Relaxed surfaces of Ag2CdSiTe3Se (Cm)

Miller indices refer to the conventional cell with roughly a = 8.8 Å, b = 8.9 Å, c = 7.6 Å, beta = 124.6°. A slab's termination, or an adsorbate's site, needn't be the most stable one. Unless it was free, the lattice is the bulk crystal's, which may come from another functional.

A (001) slab (6 Ag, 3 Cd, 3 Se, 3 Si and 9 Te atoms), relaxed in r2SCAN+rVV10 with the first 14 atoms held:
24
Lattice="6.1578 0 0 -0.084 6.1572 0 0 0 33.0228" pbc="T T F"
Se 3.179 3.223 11.781
Te 5.901 5.982 11.987
Ag 4.626 1.769 13.408
Ag 1.706 4.65 13.408
Te 3.044 0.245 15.103
Te 0.203 3.047 15.103
Si 1.519 1.54 16.643
Cd 4.613 4.677 16.631
Se 0.211 0.214 17.989
Te 2.934 2.974 18.195
Ag 4.896 1.641 19.615
Ag 1.574 4.918 19.615
Te 3.393 0.038 21.31
Te -0.008 3.394 21.31
Ag 4.606 1.49 8.487
Te 2.881 5.696 8.825
Te 0.013 3.499 8.851
Cd 1.505 1.53 10.357
Si 4.484 4.559 10.44
Cd 1.643 1.664 22.898
Si 4.621 4.689 22.863
Se 3.123 3.614 24.241
Te 0.065 5.876 24.478
Ag 4.683 1.738 24.578

A (010) slab (6 Ag, 3 Cd, 3 Se, 3 Si and 9 Te atoms), relaxed in r2SCAN+rVV10:
24
Lattice="7.5094 0 0 -2.6425 7.1494 0 0 0 27.2689" pbc="T T F"
Te 2.884 1.025 7.102
Ag 0.511 0.527 8.029
Te 1.434 4.622 8.855
Si 3.774 0.018 9.144
Se 5.97 0.815 9.393
Cd -0.836 3.377 9.838
Te 2.563 0.732 11.262
Ag 1.976 3.474 11.298
Ag 4.839 6.993 11.31
Te 4.787 4.275 11.669
Te 6.428 0.999 13.634
Si 6.191 3.531 13.634
Se 0.894 4.238 13.634
Cd 1.172 6.975 13.634
Te 4.787 4.275 15.6
Te 2.563 0.732 16.007
Ag 1.976 3.474 15.971
Ag 4.839 6.993 15.959
Cd -0.836 3.377 17.431
Se 5.97 0.815 17.876
Si 3.774 0.018 18.124
Te 1.434 4.622 18.414
Ag 0.511 0.527 19.24
Te 2.884 1.025 20.166

A (001) slab (6 Ag, 3 Cd, 3 Se, 3 Si and 9 Te atoms), relaxed in r2SCAN+rVV10 with the first 12 atoms held:
24
Lattice="6.1578 0 0 -0.084 6.1572 0 0 0 31.3275" pbc="T T F"
Ag 4.758 1.501 11.712
Ag 1.436 4.778 11.712
Te 6.011 3.253 13.408
Te 3.171 6.055 13.408
Cd 1.507 1.528 14.936
Si 4.487 4.548 14.948
Se 3.179 3.223 16.294
Te 5.901 5.982 16.499
Ag 4.626 1.769 17.92
Ag 1.706 4.65 17.92
Te 3.044 0.245 19.615
Te 0.203 3.047 19.615
Te 2.825 0.075 7.208
Te 0.037 2.826 7.208
Cd 4.471 4.533 8.67
Si 1.383 1.402 8.762
Se 0.067 0.068 10.132
Te 2.798 2.836 10.343
Cd 4.585 4.648 21.234
Si 1.34 1.359 21.462
Ag 4.728 1.789 21.575
Ag 1.724 4.752 21.575
Se 6.063 6.147 22.949
Te 2.732 2.77 23.153

A (11-2) slab (8 Ag, 4 Cd, 4 Se, 4 Si and 12 Te atoms), relaxed in r2SCAN+rVV10 with the first 12 atoms held:
32
Lattice="6.1578 0 0 3.0221 11.1864 0 0 0 27.6292" pbc="T T F"
Cd 7.581 8.178 11.367
Te 3.171 5.974 11.734
Ag 1.436 3.971 12.435
Te 2.795 1.565 12.538
Si 4.403 10.697 13.033
Te 5.927 8.765 13.596
Ag 4.674 6.367 14.034
Se 6.147 4.277 14.595
Cd 4.475 2.114 14.784
Te 3.087 11.096 15.15
Ag 7.509 9.093 15.852
Te 2.711 6.687 15.955
Te 3.237 0.714 7.637
Se 3.503 5.12 7.72
Ag 7.817 6.679 8.253
Cd 2.062 2.982 8.597
Te 5.707 7.876 9.196
Ag 4.728 10.805 9.471
Si 4.606 5.606 9.66
Ag 4.196 1.203 10.157
Te 5.942 3.519 10.23
Se 2.964 10.465 11.25
Si 1.29 4.656 16.463
Te 2.697 2.601 16.933
Ag 1.2 0.382 17.69
Se 5.95 9.475 17.946
Cd 4.467 7.041 18.173
Ag 4.895 2.785 18.468
Te 6.355 5.044 18.69
Si 7.821 9.643 19.162
Te 5.697 0.613 19.856
Te 2.73 7.795 20.281

A (221) slab (10 Ag, 5 Cd, 5 Se, 5 Si and 15 Te atoms), relaxed in r2SCAN+rVV10 with the first 8 atoms held:
40
Lattice="6.1578 0 0 0.3066 17.388 0 0 0 23.4757" pbc="T T F"
Te 3.102 14.385 11.596
Ag 5.064 16.332 11.639
Te 3.255 1.277 11.682
Si 4.571 3.432 11.684
Se 3.263 5.321 11.68
Cd 4.781 12.076 11.717
Ag 4.71 7.499 11.781
Te 3.128 9.777 11.879
Te 2.949 1.287 6.703
Se 3.405 9.831 6.939
Te 2.923 6.01 7.264
Te 2.979 14.319 7.379
Ag 3.879 3.517 7.878
Ag 4.301 12.032 8.014
Cd 4.529 16.657 8.009
Si 4.037 8.054 8.095
Ag 1.968 1.237 9.226
Ag 2.254 9.919 9.27
Te 6.106 8.049 9.446
Te 0.413 12.114 9.489
Si 1.647 14.345 9.48
Te 5.993 3.187 9.602
Cd 1.435 5.462 9.634
Se 0.527 16.351 9.58
Te 6.053 3.68 13.739
Cd 1.363 1.307 13.792
Se 0.321 11.958 13.823
Te 0.339 7.717 13.874
Si 1.497 9.97 13.868
Ag 2.246 5.48 14.135
Te 6.368 16.218 14.081
Ag 2.073 13.957 14.152
Ag 4.334 12.188 15.27
Si 4.337 16.481 15.446
Ag 3.974 3.386 15.482
Cd 4.185 7.545 15.518
Se 3.017 0.97 15.998
Te 2.823 10.028 15.983
Te 3.447 14.471 16.492
Te 2.922 5.483 16.768
